Relaxed structures from a DFT study of the hcp Ru(0001) / Os2Al3-type Ru2Al3(110) junction

They can include metastable forms and reference structures, such as a clean host or a free molecule. Learned potentials proposed many of the starting structures, and made any amorphous part.

The stack (45 Al and 105 Ru atoms), relaxed in r2SCAN under constraints:
150
Lattice="9.7133 0 0 0.6223 9.6901 0 0 0 33" pbc="T T F"
Ru 8.226 0.427 6.5
Ru 1.145 1.073 6.5
Ru 3.777 1.719 6.5
Ru 6.408 2.365 6.5
Ru 9.04 3.011 6.5
Ru 1.958 3.657 6.5
Ru 4.59 4.303 6.5
Ru 7.222 4.949 6.5
Ru 9.853 5.595 6.5
Ru 2.772 6.241 6.5
Ru 5.404 6.887 6.5
Ru 8.035 7.533 6.5
Ru 0.954 8.179 6.5
Ru 3.585 8.825 6.5
Ru 6.217 9.471 6.5
Ru 0.003 0.003 8.636
Ru 2.635 0.649 8.636
Ru 5.267 1.295 8.636
Ru 7.899 1.941 8.636
Ru 0.817 2.587 8.636
Ru 3.449 3.233 8.636
Ru 6.08 3.879 8.636
Ru 8.712 4.525 8.636
Ru 1.63 5.171 8.636
Ru 4.262 5.817 8.636
Ru 6.894 6.463 8.636
Ru 9.526 7.109 8.636
Ru 2.444 7.755 8.636
Ru 5.076 8.401 8.636
Ru 7.707 9.047 8.636
Ru 8.23 0.421 10.781
Ru 1.139 1.069 10.767
Ru 3.774 1.707 10.779
Ru 6.415 2.367 10.774
Ru 9.044 3.003 10.779
Ru 1.965 3.656 10.773
Ru 4.589 4.302 10.781
Ru 7.218 4.947 10.779
Ru 9.845 5.584 10.769
Ru 2.777 6.239 10.773
Ru 5.404 6.877 10.768
Ru 8.041 7.535 10.771
Ru 0.957 8.179 10.773
Ru 3.593 8.827 10.782
Ru 6.209 9.464 10.78
Ru 2.62 0.632 12.939
Ru 5.281 1.304 12.918
Ru 7.901 1.932 12.914
Ru 0.834 2.597 12.935
Ru 3.441 3.222 12.875
Ru 6.076 3.876 12.918
Ru 8.701 4.511 12.889
Ru 1.624 5.164 12.906
Ru 4.251 5.816 12.946
Ru 6.91 6.474 12.933
Ru 9.523 7.099 12.906
Ru 2.446 7.753 12.859
Ru 5.062 8.382 12.94
Ru 7.7 9.034 12.875
Ru 0.629 9.677 12.945
Ru 8.224 0.391 15.005
Ru 3.785 1.652 14.98
Ru 6.467 2.411 15
Ru 9.059 3.014 15.032
Ru 2.031 3.71 14.995
Ru 4.557 4.301 15.007
Ru 7.228 4.965 15.033
Ru 9.787 5.527 15.022
Ru 2.737 6.269 14.991
Ru 8.094 7.596 14.994
Ru 0.986 8.141 14.991
Ru 6.153 9.48 14.981
Ru 1.05 1.098 15.055
Ru 5.428 6.789 15.054
Ru 3.654 8.885 15.111
Al 3.6 2.851 17.215
Al 9.93 8.814 17.25
Al 7.332 9.229 17.217
Ru 4.235 0.332 17.34
Ru 8.738 1.572 17.296
Ru 1.083 3.52 17.292
Ru 5.761 4.749 17.298
Al 3.353 5.471 17.252
Al 0.71 6.137 17.328
Ru 7.836 6.676 17.293
Ru 2.652 7.959 17.31
Al 6.214 2.191 17.444
Al 8.305 4.149 17.364
Al 1.709 0.885 17.476
Al 5.244 7.469 17.472
Al 2.116 4.435 19.449
Al 8.815 7.648 19.448
Al 7.792 0.641 19.472
Ru 2.735 1.988 19.483
Al 9.819 2.527 19.549
Ru 7.204 3.118 19.506
Al 4.768 3.864 19.471
Ru 9.421 5.197 19.481
Al 6.782 5.765 19.55
Ru 4.164 6.329 19.481
Al 1.748 7.11 19.535
Ru 6.412 8.421 19.483
Al 3.756 8.992 19.522
Ru 1.123 9.569 19.481
Al 5.134 1.177 19.557
Ru 4.23 0.33 21.676
Al 1.618 0.926 21.659
Ru 8.718 1.499 21.666
Al 6.302 2.272 21.683
Al 3.639 2.809 21.675
Ru 1.214 3.573 21.662
Al 8.311 4.156 21.669
Ru 5.685 4.732 21.666
Al 3.257 5.492 21.667
Al 0.598 6.031 21.675
Ru 7.897 6.803 21.662
Al 5.281 7.376 21.66
Ru 2.664 7.969 21.671
Al 9.943 8.718 21.668
Al 7.29 9.27 21.675
Al 7.811 0.652 23.833
Al 5.147 1.19 23.833
Ru 2.72 1.95 23.833
Al 9.821 2.536 23.833
Ru 7.207 3.121 23.833
Al 4.781 3.882 23.833
Al 2.117 4.42 23.833
Ru 9.403 5.18 23.833
Al 6.79 5.766 23.833
Ru 4.177 6.351 23.833
Al 1.75 7.112 23.833
Al 8.8 7.65 23.833
Ru 6.373 8.41 23.833
Al 3.76 8.996 23.833
Ru 1.147 9.581 23.833
Ru 4.236 0.335 26.005
Al 1.622 0.921 26.005
Ru 8.723 1.506 26.005
Al 6.296 2.267 26.005
Al 3.632 2.805 26.005
Ru 1.205 3.565 26.005
Al 8.305 4.151 26.005
Ru 5.692 4.736 26.005
Al 3.265 5.497 26.005
Al 0.602 6.035 26.005
Ru 7.888 6.795 26.005
Al 5.275 7.381 26.005
Ru 2.662 7.966 26.005
Al 9.948 8.727 26.005
Al 7.285 9.265 26.005

The stack (45 Al and 105 Ru atoms), relaxed in r2SCAN under constraints:
150
Lattice="9.7133 0 0 0.6223 9.6901 0 0 0 33" pbc="T T F"
Ru 8.226 0.427 6.5
Ru 1.145 1.073 6.5
Ru 3.777 1.719 6.5
Ru 6.408 2.365 6.5
Ru 9.04 3.011 6.5
Ru 1.958 3.657 6.5
Ru 4.59 4.303 6.5
Ru 7.222 4.949 6.5
Ru 9.853 5.595 6.5
Ru 2.772 6.241 6.5
Ru 5.404 6.887 6.5
Ru 8.035 7.533 6.5
Ru 0.954 8.179 6.5
Ru 3.585 8.825 6.5
Ru 6.217 9.471 6.5
Ru 0.003 0.003 8.636
Ru 2.635 0.649 8.636
Ru 5.267 1.295 8.636
Ru 7.899 1.941 8.636
Ru 0.817 2.587 8.636
Ru 3.449 3.233 8.636
Ru 6.08 3.879 8.636
Ru 8.712 4.525 8.636
Ru 1.63 5.171 8.636
Ru 4.262 5.817 8.636
Ru 6.894 6.463 8.636
Ru 9.526 7.109 8.636
Ru 2.444 7.755 8.636
Ru 5.076 8.401 8.636
Ru 7.707 9.047 8.636
Ru 8.225 0.426 10.78
Ru 1.141 1.071 10.78
Ru 3.769 1.708 10.769
Ru 6.414 2.362 10.772
Ru 9.041 3.001 10.767
Ru 1.964 3.658 10.772
Ru 4.593 4.303 10.772
Ru 7.229 4.951 10.783
Ru 9.844 5.588 10.781
Ru 2.774 6.235 10.781
Ru 5.398 6.884 10.767
Ru 8.033 7.52 10.779
Ru 0.961 8.182 10.774
Ru 3.59 8.816 10.779
Ru 6.224 9.471 10.773
Ru 9.711 0 12.916
Ru 2.624 0.635 12.891
Ru 5.262 1.289 12.906
Ru 7.89 1.94 12.946
Ru 0.833 2.599 12.932
Ru 3.448 3.225 12.908
Ru 6.082 3.877 12.856
Ru 8.697 4.507 12.942
Ru 1.622 5.158 12.876
Ru 4.264 5.803 12.946
Ru 6.878 6.445 12.94
Ru 9.541 7.12 12.919
Ru 2.446 7.746 12.915
Ru 5.093 8.412 12.934
Ru 7.699 9.035 12.876
Ru 8.188 0.423 15.005
Ru 1.153 1.089 15.033
Ru 3.709 1.654 15.018
Ru 6.378 2.393 14.99
Ru 2.019 3.717 14.996
Ru 4.625 4.268 14.989
Ru 9.788 5.605 14.982
Ru 2.768 6.201 15.004
Ru 8.044 7.463 14.981
Ru 1.017 8.233 15.006
Ru 3.604 8.826 15.032
Ru 6.29 9.527 14.998
Ru 9.067 2.915 15.053
Ru 7.284 5.004 15.115
Ru 5.31 6.915 15.055
Al 6.966 1.559 17.249
Al 1.234 5.313 17.218
Al 7.837 8.631 17.219
Ru 9.382 0.839 17.293
Al 4.328 2.22 17.339
Ru 1.743 2.769 17.292
Ru 6.271 4.047 17.312
Al 3.829 4.896 17.251
Ru 8.475 6.111 17.34
Ru 3.268 7.355 17.295
Ru 5.326 9.297 17.291
Al 2.207 0.238 17.365
Al 0.737 7.962 17.438
Al 8.858 3.555 17.479
Al 5.948 6.656 17.476
Al 5.734 0.522 19.449
Ru 3.325 1.282 19.482
Al 0.688 1.853 19.548
Ru 7.782 2.415 19.481
Al 5.368 3.198 19.536
Al 2.721 3.735 19.451
Ru 0.317 4.509 19.484
Al 7.375 5.08 19.524
Ru 4.741 5.657 19.481
Al 2.32 6.419 19.47
Ru 6.974 7.765 19.483
Al 4.347 8.305 19.55
Ru 1.73 8.894 19.504
Al 9.011 9.642 19.47
Al 9.375 6.956 19.557
Al 2.216 0.242 21.669
Ru 9.303 0.819 21.665
Al 6.875 1.579 21.668
Al 4.216 2.118 21.676
Ru 1.802 2.89 21.663
Al 8.899 3.463 21.66
Ru 6.283 4.056 21.671
Al 3.848 4.806 21.668
Al 1.196 5.358 21.675
Ru 8.471 6.107 21.676
Al 5.858 6.704 21.66
Ru 3.245 7.276 21.666
Al 0.829 8.05 21.683
Al 7.879 8.587 21.675
Ru 5.455 9.35 21.662
Al 5.736 0.506 23.834
Ru 3.309 1.267 23.834
Al 0.696 1.852 23.834
Ru 7.796 2.438 23.834
Al 5.369 3.198 23.834
Al 2.706 3.736 23.834
Ru 9.992 4.497 23.834
Al 7.379 5.082 23.834
Ru 4.766 5.668 23.834
Al 2.339 6.428 23.834
Al 9.388 6.967 23.834
Ru 6.962 7.727 23.834
Al 4.349 8.312 23.834
Ru 1.735 8.898 23.834
Al 9.022 9.658 23.834
Al 2.211 0.237 26.005
Ru 9.311 0.823 26.005
Al 6.884 1.583 26.005
Al 4.221 2.121 26.005
Ru 1.794 2.882 26.005
Al 8.894 3.467 26.005
Ru 6.281 4.053 26.005
Al 3.854 4.813 26.005
Al 1.19 5.351 26.005
Ru 8.477 6.112 26.005
Al 5.864 6.697 26.005
Ru 3.251 7.283 26.005
Al 0.824 8.043 26.005
Al 7.873 8.582 26.005
Ru 5.447 9.342 26.005

The stack (45 Al and 105 Ru atoms), relaxed in r2SCAN under constraints:
150
Lattice="9.7133 0 0 0.6223 9.6901 0 0 0 33" pbc="T T F"
Ru 8.226 0.427 6.5
Ru 1.145 1.073 6.5
Ru 3.777 1.719 6.5
Ru 6.408 2.365 6.5
Ru 9.04 3.011 6.5
Ru 1.958 3.657 6.5
Ru 4.59 4.303 6.5
Ru 7.222 4.949 6.5
Ru 9.853 5.595 6.5
Ru 2.772 6.241 6.5
Ru 5.404 6.887 6.5
Ru 8.035 7.533 6.5
Ru 0.954 8.179 6.5
Ru 3.585 8.825 6.5
Ru 6.217 9.471 6.5
Ru 0.003 0.003 8.636
Ru 2.635 0.649 8.636
Ru 5.267 1.295 8.636
Ru 7.899 1.941 8.636
Ru 0.817 2.587 8.636
Ru 3.449 3.233 8.636
Ru 6.08 3.879 8.636
Ru 8.712 4.525 8.636
Ru 1.63 5.171 8.636
Ru 4.262 5.817 8.636
Ru 6.894 6.463 8.636
Ru 9.526 7.109 8.636
Ru 2.444 7.755 8.636
Ru 5.076 8.401 8.636
Ru 7.707 9.047 8.636
Ru 8.222 0.42 10.779
Ru 1.15 1.075 10.768
Ru 3.776 1.716 10.78
Ru 6.404 2.364 10.78
Ru 9.043 3.011 10.774
Ru 1.967 3.664 10.78
Ru 4.594 4.297 10.777
Ru 7.229 4.954 10.778
Ru 9.857 5.592 10.781
Ru 2.772 6.231 10.782
Ru 5.407 6.886 10.777
Ru 8.035 7.527 10.784
Ru 0.951 8.173 10.762
Ru 3.592 8.82 10.77
Ru 6.227 9.473 10.78
Ru 0.008 0.005 12.878
Ru 2.621 0.63 12.885
Ru 5.26 1.297 12.937
Ru 7.888 1.928 12.899
Ru 0.827 2.592 12.893
Ru 3.457 3.231 12.94
Ru 6.1 3.896 12.882
Ru 8.711 4.522 12.928
Ru 1.618 5.177 12.926
Ru 4.256 5.806 12.922
Ru 6.886 6.456 12.939
Ru 9.53 7.109 12.945
Ru 2.445 7.749 12.895
Ru 5.088 8.407 12.892
Ru 7.714 9.023 12.933
Ru 9.048 2.948 14.932
Ru 8.202 0.44 15.022
Ru 1.131 1.052 14.996
Ru 3.685 1.657 15.012
Ru 6.405 2.363 14.994
Ru 2.002 3.698 15.046
Ru 4.614 4.287 14.989
Ru 5.344 6.913 14.971
Ru 0.992 8.238 14.951
Ru 3.572 8.792 14.987
Ru 6.302 9.545 15.047
Ru 7.228 4.939 15.107
Ru 9.816 5.585 15.068
Ru 2.773 6.214 15.067
Ru 8.033 7.463 15.074
Al 1.737 2.555 17.25
Al 5.271 9.044 17.238
Ru 2.263 0.125 17.293
Ru 6.864 1.347 17.315
Al 4.468 2.118 17.284
Ru 8.965 3.453 17.304
Ru 3.744 4.598 17.314
Al 1.354 5.241 17.265
Al 8.425 5.923 17.299
Ru 6.004 6.552 17.31
Ru 0.69 7.699 17.308
Al 7.958 8.619 17.27
Al 9.423 0.733 17.364
Al 6.379 3.978 17.388
Al 3.35 7.198 17.4
Al 5.876 0.46 19.456
Al 3.222 1.01 19.454
Ru 0.796 1.794 19.459
Al 7.899 2.357 19.499
Ru 5.273 2.939 19.48
Al 2.838 3.688 19.477
Al 9.918 4.259 19.501
Ru 7.498 5.013 19.503
Al 4.859 5.586 19.498
Ru 2.22 6.155 19.488
Al 9.516 6.909 19.534
Al 6.887 7.476 19.485
Ru 4.463 8.232 19.467
Al 1.824 8.802 19.476
Ru 8.93 9.372 19.473
Ru 2.314 0.156 21.639
Al 9.408 0.738 21.648
Ru 6.789 1.319 21.646
Al 3.348 7.197 21.65
Al 4.361 2.078 21.656
Al 1.706 2.622 21.658
Ru 8.995 3.376 21.661
Al 6.379 3.968 21.659
Ru 3.765 4.548 21.653
Al 1.339 5.315 21.67
Al 8.383 5.847 21.678
Ru 5.957 6.618 21.656
Ru 0.74 7.791 21.667
Al 8.022 8.543 21.661
Al 5.363 9.087 21.655
Al 5.884 0.469 23.821
Al 3.22 1.007 23.821
Ru 0.794 1.767 23.821
Al 7.894 2.353 23.821
Ru 5.28 2.938 23.821
Al 2.854 3.699 23.821
Al 9.903 4.237 23.821
Ru 7.476 4.997 23.821
Al 4.863 5.583 23.821
Ru 2.25 6.168 23.821
Al 9.537 6.929 23.821
Al 6.873 7.467 23.821
Ru 4.446 8.227 23.821
Al 1.833 8.813 23.821
Ru 8.933 9.399 23.821
Ru 2.309 0.152 25.993
Al 9.409 0.738 25.993
Ru 6.796 1.323 25.993
Al 4.369 2.084 25.993
Al 1.705 2.622 25.993
Ru 8.992 3.382 25.993
Al 6.378 3.968 25.993
Ru 3.765 4.553 25.993
Al 1.339 5.314 25.993
Al 8.388 5.852 25.993
Ru 5.961 6.612 25.993
Al 3.348 7.198 25.993
Ru 0.735 7.784 25.993
Al 8.021 8.544 25.993
Al 5.358 9.082 25.993

The stack (45 Al and 104 Ru atoms), relaxed in r2SCAN under constraints:
149
Lattice="9.7133 0 0 0.6223 9.6901 0 0 0 33" pbc="T T F"
Ru 8.226 0.427 6.5
Ru 1.145 1.073 6.5
Ru 3.777 1.719 6.5
Ru 6.408 2.365 6.5
Ru 9.04 3.011 6.5
Ru 1.958 3.657 6.5
Ru 4.59 4.303 6.5
Ru 7.222 4.949 6.5
Ru 9.853 5.595 6.5
Ru 2.772 6.241 6.5
Ru 5.404 6.887 6.5
Ru 8.035 7.533 6.5
Ru 0.954 8.179 6.5
Ru 3.585 8.825 6.5
Ru 6.217 9.471 6.5
Ru 0.003 0.003 8.636
Ru 2.635 0.649 8.636
Ru 5.267 1.295 8.636
Ru 7.899 1.941 8.636
Ru 0.817 2.587 8.636
Ru 3.449 3.233 8.636
Ru 6.08 3.879 8.636
Ru 8.712 4.525 8.636
Ru 1.63 5.171 8.636
Ru 4.262 5.817 8.636
Ru 6.894 6.463 8.636
Ru 9.526 7.109 8.636
Ru 2.444 7.755 8.636
Ru 5.076 8.401 8.636
Ru 7.707 9.047 8.636
Ru 8.229 0.419 10.766
Ru 1.154 1.074 10.77
Ru 3.774 1.71 10.778
Ru 6.402 2.354 10.774
Ru 9.044 3.008 10.77
Ru 1.959 3.652 10.778
Ru 4.586 4.3 10.765
Ru 7.225 4.949 10.77
Ru 9.863 5.599 10.786
Ru 2.77 6.238 10.779
Ru 5.41 6.891 10.769
Ru 8.035 7.528 10.779
Ru 0.955 8.172 10.781
Ru 3.588 8.823 10.79
Ru 6.213 9.464 10.777
Ru 0.025 0.008 12.882
Ru 2.65 0.609 12.918
Ru 5.257 1.282 12.923
Ru 7.891 1.934 12.893
Ru 0.811 2.577 12.911
Ru 3.452 3.241 12.922
Ru 6.077 3.869 12.893
Ru 8.714 4.523 12.886
Ru 1.629 5.153 12.936
Ru 4.273 5.834 12.882
Ru 6.886 6.454 12.912
Ru 9.51 7.105 12.936
Ru 2.469 7.776 12.911
Ru 5.043 8.414 12.915
Ru 7.719 9.047 12.921
Ru 8.259 0.436 14.946
Ru 4.605 4.329 14.944
Ru 1.142 1.022 15.035
Ru 3.784 1.717 15.017
Ru 9.013 2.985 14.961
Ru 1.948 3.568 15.032
Ru 7.197 4.921 14.961
Ru 2.749 6.267 15.004
Ru 5.356 6.886 15.035
Ru 7.95 7.524 15.031
Ru 0.98 8.15 15.004
Ru 6.219 9.475 15.017
Ru 6.392 2.345 15.072
Ru 9.944 5.675 15.051
Ru 3.712 8.941 17.019
Al 5.089 1.127 17.188
Al 2.461 1.753 17.217
Al 9.052 4.841 17.195
Al 6.17 8.153 17.217
Ru 7.484 0.398 17.275
Ru 9.759 2.401 17.28
Ru 4.516 3.564 17.275
Al 2.053 4.5 17.279
Ru 6.662 5.702 17.28
Al 4.119 6.274 17.323
Ru 1.558 6.921 17.293
Al 8.886 7.571 17.277
Al 1.075 9.518 17.323
Al 7.135 3.044 17.4
Al 3.951 0.059 19.343
Ru 1.569 0.84 19.418
Al 8.628 1.417 19.442
Ru 5.995 1.976 19.434
Al 0.945 3.306 19.437
Ru 8.233 4.074 19.438
Al 5.606 4.637 19.443
Ru 3.006 5.22 19.438
Al 0.565 5.991 19.413
Al 7.623 6.542 19.436
Ru 5.201 7.322 19.418
Al 2.597 7.896 19.429
Ru 9.664 8.475 19.437
Al 3.583 2.735 19.462
Al 7.221 9.21 19.463
Ru 7.537 0.388 21.609
Al 5.095 1.132 21.597
Al 2.445 1.681 21.616
Ru 9.737 2.446 21.598
Al 7.114 3.025 21.599
Ru 4.508 3.615 21.609
Al 2.083 4.376 21.61
Al 9.138 4.922 21.61
Ru 6.704 5.679 21.598
Al 4.091 6.267 21.605
Ru 1.474 6.844 21.597
Al 8.762 7.61 21.61
Al 6.097 8.143 21.617
Ru 3.679 8.91 21.588
Al 1.066 9.491 21.604
Al 3.961 0.069 23.767
Ru 1.535 0.829 23.767
Al 8.635 1.415 23.767
Ru 6.022 2.001 23.767
Al 3.595 2.761 23.767
Al 0.931 3.299 23.767
Ru 8.218 4.059 23.767
Al 5.604 4.645 23.767
Ru 2.991 5.231 23.767
Al 0.565 5.991 23.767
Al 7.614 6.529 23.767
Ru 5.187 7.289 23.767
Al 2.574 7.875 23.767
Ru 9.674 8.461 23.767
Al 7.248 9.221 23.767
Ru 7.537 0.386 25.939
Al 5.11 1.146 25.939
Al 2.446 1.684 25.939
Ru 9.733 2.444 25.939
Al 7.12 3.03 25.939
Ru 4.507 3.616 25.939
Al 2.08 4.376 25.939
Al 9.129 4.914 25.939
Ru 6.702 5.674 25.939
Al 4.089 6.26 25.939
Ru 1.476 6.846 25.939
Al 8.763 7.606 25.939
Al 6.099 8.144 25.939
Ru 3.672 8.904 25.939
Al 1.059 9.49 25.939

One of the parted halves (75 Ru atoms), relaxed in r2SCAN with the first 30 atoms held:
75
Lattice="9.7133 0 0 0.6223 9.6901 0 0 0 33" pbc="T T F"
Ru 8.226 0.427 6.5
Ru 1.145 1.073 6.5
Ru 3.777 1.719 6.5
Ru 6.408 2.365 6.5
Ru 9.04 3.011 6.5
Ru 1.958 3.657 6.5
Ru 4.59 4.303 6.5
Ru 7.222 4.949 6.5
Ru 9.853 5.595 6.5
Ru 2.772 6.241 6.5
Ru 5.404 6.887 6.5
Ru 8.035 7.533 6.5
Ru 0.954 8.179 6.5
Ru 3.585 8.825 6.5
Ru 6.217 9.471 6.5
Ru 0.003 0.003 8.636
Ru 2.635 0.649 8.636
Ru 5.267 1.295 8.636
Ru 7.899 1.941 8.636
Ru 0.817 2.587 8.636
Ru 3.449 3.233 8.636
Ru 6.08 3.879 8.636
Ru 8.712 4.525 8.636
Ru 1.63 5.171 8.636
Ru 4.262 5.817 8.636
Ru 6.894 6.463 8.636
Ru 9.526 7.109 8.636
Ru 2.444 7.755 8.636
Ru 5.076 8.401 8.636
Ru 7.707 9.047 8.636
Ru 8.23 0.425 10.773
Ru 1.148 1.071 10.774
Ru 3.78 1.717 10.773
Ru 6.411 2.363 10.773
Ru 9.043 3.009 10.773
Ru 1.961 3.655 10.773
Ru 4.593 4.301 10.773
Ru 7.225 4.947 10.774
Ru 9.856 5.593 10.774
Ru 2.775 6.239 10.773
Ru 5.406 6.885 10.773
Ru 8.038 7.531 10.773
Ru 0.957 8.177 10.774
Ru 3.589 8.823 10.773
Ru 6.22 9.469 10.774
Ru 0.003 0.002 12.927
Ru 2.634 0.648 12.927
Ru 5.266 1.294 12.927
Ru 7.898 1.94 12.927
Ru 0.816 2.586 12.927
Ru 3.448 3.232 12.926
Ru 6.079 3.878 12.927
Ru 8.711 4.524 12.927
Ru 1.63 5.17 12.927
Ru 4.261 5.816 12.926
Ru 6.893 6.462 12.927
Ru 9.525 7.108 12.926
Ru 2.443 7.754 12.927
Ru 5.075 8.4 12.927
Ru 7.706 9.046 12.927
Ru 8.221 0.42 14.984
Ru 1.14 1.065 14.985
Ru 3.772 1.712 14.984
Ru 6.403 2.356 14.985
Ru 9.036 3.005 14.985
Ru 1.953 3.649 14.984
Ru 4.586 4.297 14.985
Ru 7.217 4.942 14.985
Ru 9.849 5.588 14.985
Ru 2.767 6.233 14.984
Ru 5.399 6.879 14.984
Ru 8.03 7.526 14.984
Ru 0.95 8.171 14.985
Ru 3.58 8.819 14.985
Ru 6.213 9.464 14.985

One of the parted halves (45 Al and 30 Ru atoms), relaxed in r2SCAN with the first 30 atoms held:
75
Lattice="9.7133 0 0 0.6223 9.6901 0 0 0 33" pbc="T T F"
Al 5.884 0.469 23.821
Al 3.22 1.007 23.821
Ru 0.794 1.767 23.821
Al 7.894 2.353 23.821
Ru 5.28 2.938 23.821
Al 2.854 3.699 23.821
Al 9.903 4.237 23.821
Ru 7.476 4.997 23.821
Al 4.863 5.583 23.821
Ru 2.25 6.168 23.821
Al 9.537 6.929 23.821
Al 6.873 7.467 23.821
Ru 4.446 8.227 23.821
Al 1.833 8.813 23.821
Ru 8.933 9.399 23.821
Ru 2.309 0.152 25.993
Al 9.409 0.738 25.993
Ru 6.796 1.323 25.993
Al 4.369 2.084 25.993
Al 1.705 2.622 25.993
Ru 8.992 3.382 25.993
Al 6.378 3.968 25.993
Ru 3.765 4.553 25.993
Al 1.339 5.314 25.993
Al 8.388 5.852 25.993
Ru 5.961 6.612 25.993
Al 3.348 7.198 25.993
Ru 0.735 7.784 25.993
Al 8.021 8.544 25.993
Al 5.358 9.082 25.993
Al 4.328 2.049 17.244
Al 1.744 2.661 17.245
Al 1.298 5.279 17.244
Al 8.427 5.891 17.244
Al 7.98 8.508 17.244
Al 5.396 9.12 17.245
Ru 2.294 0.14 17.359
Al 9.407 0.741 17.415
Ru 6.808 1.338 17.358
Ru 8.978 3.372 17.359
Al 6.379 3.968 17.414
Ru 3.779 4.569 17.358
Ru 5.947 6.601 17.359
Al 3.347 7.199 17.415
Ru 0.748 7.799 17.358
Al 5.878 0.465 19.473
Al 3.225 1.014 19.473
Ru 0.812 1.786 19.496
Al 7.893 2.354 19.487
Ru 5.26 2.922 19.495
Al 2.847 3.695 19.473
Al 9.908 4.244 19.473
Ru 7.495 5.016 19.496
Al 4.862 5.584 19.487
Ru 2.23 6.152 19.495
Al 9.531 6.925 19.473
Al 6.877 7.474 19.473
Ru 4.464 8.247 19.496
Al 1.832 8.814 19.488
Ru 8.913 9.382 19.495
Al 9.408 0.738 21.643
Al 6.378 3.969 21.643
Al 3.348 7.199 21.643
Ru 2.313 0.158 21.656
Ru 6.79 1.319 21.655
Al 4.366 2.082 21.658
Al 1.708 2.625 21.658
Ru 8.996 3.387 21.656
Ru 3.76 4.549 21.655
Al 1.336 5.312 21.658
Al 8.39 5.855 21.658
Ru 5.966 6.618 21.656
Ru 0.73 7.779 21.656
Al 8.018 8.542 21.658
Al 5.36 9.085 21.658
